Relaxed surfaces of Fe7Al (I4/mmm)

Miller indices refer to the conventional cell with roughly a = 4.1 Å, c = 11.5 Å. A slab's termination, or an adsorbate's site, needn't be the most stable one. Unless it was free, the lattice is the bulk crystal's, which may come from another functional.

A (001) slab with NH added as an adsorbate (4 Al, 28 Fe, 1 H and 1 N atoms, net moment 69 μB), relaxed in RPBE with the first 20 atoms held:
34
Lattice="4.1115 4.1115 0 -4.1115 4.1115 0 0 0 24.2251" pbc="T T F"
Fe 0 0 5.944
Al -2.056 2.056 5.866
Al 2.056 2.056 5.866
Fe 0 4.112 5.944
Fe 0 2.056 7.272
Fe -2.056 4.112 7.272
Fe 2.056 4.112 7.272
Fe 0 6.167 7.272
Fe 0 0 8.738
Fe -2.056 2.056 8.69
Fe 2.056 2.056 8.69
Fe 0 4.112 8.738
Fe 0 2.056 10.117
Fe -2.056 4.112 10.117
Fe 2.056 4.112 10.117
Fe 0 6.167 10.117
Al 0 0 11.608
Fe -2.056 2.056 11.608
Fe 2.056 2.056 11.608
Al 0 4.112 11.608
Fe 0.031 2.056 13.107
Fe -2.056 4.143 13.108
Fe 2.055 4.081 13.107
Fe -0.032 6.168 13.108
Fe -2.056 2.056 14.438
Fe -0.001 0.001 14.522
Fe 0 4.112 14.521
Fe 2.054 2.057 14.603
Fe -0.066 2.057 15.947
Fe -2.057 4.049 15.944
Fe 2.055 4.178 15.947
Fe 0.063 6.168 15.944
N -2.058 2.058 16.667
H -2.059 2.059 17.698

A (001) slab (4 Al and 28 Fe atoms, net moment 69.1 μB), relaxed in RPBE with the first 20 atoms held:
32
Lattice="4.1115 4.1115 0 -4.1115 4.1115 0 0 0 24.2251" pbc="T T F"
Fe 0 0 5.944
Al -2.056 2.056 5.866
Al 2.056 2.056 5.866
Fe 0 4.112 5.944
Fe 0 2.056 7.272
Fe -2.056 4.112 7.272
Fe 2.056 4.112 7.272
Fe 0 6.167 7.272
Fe 0 0 8.738
Fe -2.056 2.056 8.69
Fe 2.056 2.056 8.69
Fe 0 4.112 8.738
Fe 0 2.056 10.117
Fe -2.056 4.112 10.117
Fe 2.056 4.112 10.117
Fe 0 6.167 10.117
Al 0 0 11.608
Fe -2.056 2.056 11.608
Fe 2.056 2.056 11.608
Al 0 4.112 11.608
Fe 0 2.057 13.107
Fe -2.057 4.112 13.108
Fe 2.055 4.112 13.107
Fe -0.001 6.168 13.108
Fe -0.001 0.001 14.513
Fe -2.056 2.056 14.533
Fe 2.055 2.057 14.529
Fe 0 4.112 14.513
Fe 0.001 2.057 15.893
Fe -2.057 4.114 15.892
Fe 2.055 4.111 15.893
Fe -0.002 6.168 15.892

A (001) slab with NH2 added as an adsorbate (4 Al, 28 Fe, 2 H and 1 N atoms, net moment 69.3 μB), relaxed in RPBE with the first 20 atoms held:
35
Lattice="4.1115 4.1115 0 -4.1115 4.1115 0 0 0 24.2251" pbc="T T F"
Fe 0 2.056 5.826
Fe -2.056 4.112 5.826
Fe 2.056 4.112 5.826
Fe 0 6.167 5.826
Fe 0 0 7.213
Fe -2.056 2.056 7.197
Fe 2.056 2.056 7.197
Fe 0 4.112 7.213
Fe 0 2.056 8.627
Fe -2.056 4.112 8.627
Fe 2.056 4.112 8.627
Fe 0 6.167 8.627
Al 0 0 10.117
Fe -2.056 2.056 10.117
Fe 2.056 2.056 10.117
Al 0 4.112 10.117
Fe 0 2.056 11.608
Fe -2.056 4.112 11.608
Fe 2.056 4.112 11.608
Fe 0 6.167 11.608
Fe -0.004 0.004 12.98
Fe -2.053 2.053 13.004
Fe 2.04 2.071 13.013
Fe 0.015 4.096 12.97
Fe -2.06 4.106 14.39
Fe 0.005 6.172 14.39
Fe -0.042 2.025 14.473
Fe 2.087 4.153 14.473
Fe -0.011 4.122 15.702
Al 2.055 2.056 15.794
Fe -4.043 4.043 15.902
Al -2.103 2.103 15.985
N -2.976 2.977 17.49
H -2.415 3.586 18.092
H 0.529 6.53 18.095

A (001) slab with NH2 added as an adsorbate (4 Al, 28 Fe, 2 H and 1 N atoms, net moment 69.2 μB), relaxed in RPBE with the first 20 atoms held:
35
Lattice="4.1115 4.1115 0 -4.1115 4.1115 0 0 0 24.2251" pbc="T T F"
Fe 0 0 5.944
Al -2.056 2.056 5.866
Al 2.056 2.056 5.866
Fe 0 4.112 5.944
Fe 0 2.056 7.272
Fe -2.056 4.112 7.272
Fe 2.056 4.112 7.272
Fe 0 6.167 7.272
Fe 0 0 8.738
Fe -2.056 2.056 8.69
Fe 2.056 2.056 8.69
Fe 0 4.112 8.738
Fe 0 2.056 10.117
Fe -2.056 4.112 10.117
Fe 2.056 4.112 10.117
Fe 0 6.167 10.117
Al 0 0 11.608
Fe -2.056 2.056 11.608
Fe 2.056 2.056 11.608
Al 0 4.112 11.608
Fe 0.014 2.064 13.103
Fe -2.055 4.112 13.104
Fe 2.047 4.097 13.103
Fe 0 6.166 13.104
Fe -2.054 2.054 14.503
Fe -4.103 4.103 14.481
Fe -0.025 4.137 14.527
Fe -2.024 6.136 14.55
Fe 0.03 2.081 15.83
Fe 2.032 4.082 15.83
Fe -2.1 4.044 16.036
Fe 0.068 6.212 16.036
N -3.09 3.091 17.553
H -3.685 3.685 18.136
H -2.52 2.521 18.183

A (001) slab (4 Al and 28 Fe atoms, net moment 69 μB), relaxed in RPBE with the first 20 atoms held:
32
Lattice="4.1115 4.1115 0 -4.1115 4.1115 0 0 0 24.2251" pbc="T T F"
Fe 0 2.056 5.826
Fe -2.056 4.112 5.826
Fe 2.056 4.112 5.826
Fe 0 6.167 5.826
Fe 0 0 7.213
Fe -2.056 2.056 7.197
Fe 2.056 2.056 7.197
Fe 0 4.112 7.213
Fe 0 2.056 8.627
Fe -2.056 4.112 8.627
Fe 2.056 4.112 8.627
Fe 0 6.167 8.627
Al 0 0 10.117
Fe -2.056 2.056 10.117
Fe 2.056 2.056 10.117
Al 0 4.112 10.117
Fe 0 2.056 11.608
Fe -2.056 4.112 11.608
Fe 2.056 4.112 11.608
Fe 0 6.167 11.608
Fe 0 0 12.969
Fe -2.055 2.055 13.008
Fe 2.056 2.056 13.01
Fe 0.001 4.111 12.97
Fe -0.001 2.053 14.435
Fe -2.055 4.111 14.433
Fe 2.058 4.112 14.435
Fe 0 6.167 14.433
Al -2.054 2.054 15.833
Fe -4.11 4.11 15.76
Fe 0.002 4.11 15.756
Al -2.054 6.166 15.835
